Relaxed crystal structures

Y2Ni2Ag (Cmmm), relaxed in r2SCAN:
{"group": "Cmmm", "cell": {"a": 3.854, "b": 13.802, "c": 3.667}, "sites": [["Y", "4i", 0, 0.1336, 0], ["Ni", "4j", 0, 0.2998, 0.5], ["Ag", "2c", 0.5, 0, 0.5]]}

Y2Ni2In (Cmmm), relaxed in r2SCAN:
{"group": "Cmmm", "cell": {"a": 3.853, "b": 14.203, "c": 3.716}, "sites": [["Y", "4i", 0, 0.1371, 0], ["Ni", "4j", 0, 0.2997, 0.5], ["In", "2c", 0.5, 0, 0.5]]}

Ho2Ni2Bi (Cmmm), relaxed in r2SCAN:
{"group": "Cmmm", "cell": {"a": 4.137, "b": 13.765, "c": 3.618}, "sites": [["Ho", "4i", 0, 0.1414, 0], ["Ni", "4j", 0, 0.2959, 0.5], ["Bi", "2c", 0.5, 0, 0.5]]}

Y2Ni2Bi (Cmmm), relaxed in r2SCAN:
{"group": "Cmmm", "cell": {"a": 4.126, "b": 13.821, "c": 3.699}, "sites": [["Y", "4i", 0, 0.1394, 0], ["Ni", "4j", 0, 0.2955, 0.5], ["Bi", "2c", 0.5, 0, 0.5]]}

La2Ni2Bi (Cmmm), relaxed in r2SCAN:
{"group": "Cmmm", "cell": {"a": 4.188, "b": 14.088, "c": 4.056}, "sites": [["La", "4i", 0, 0.1336, 0], ["Ni", "4j", 0, 0.2918, 0.5], ["Bi", "2c", 0.5, 0, 0.5]]}
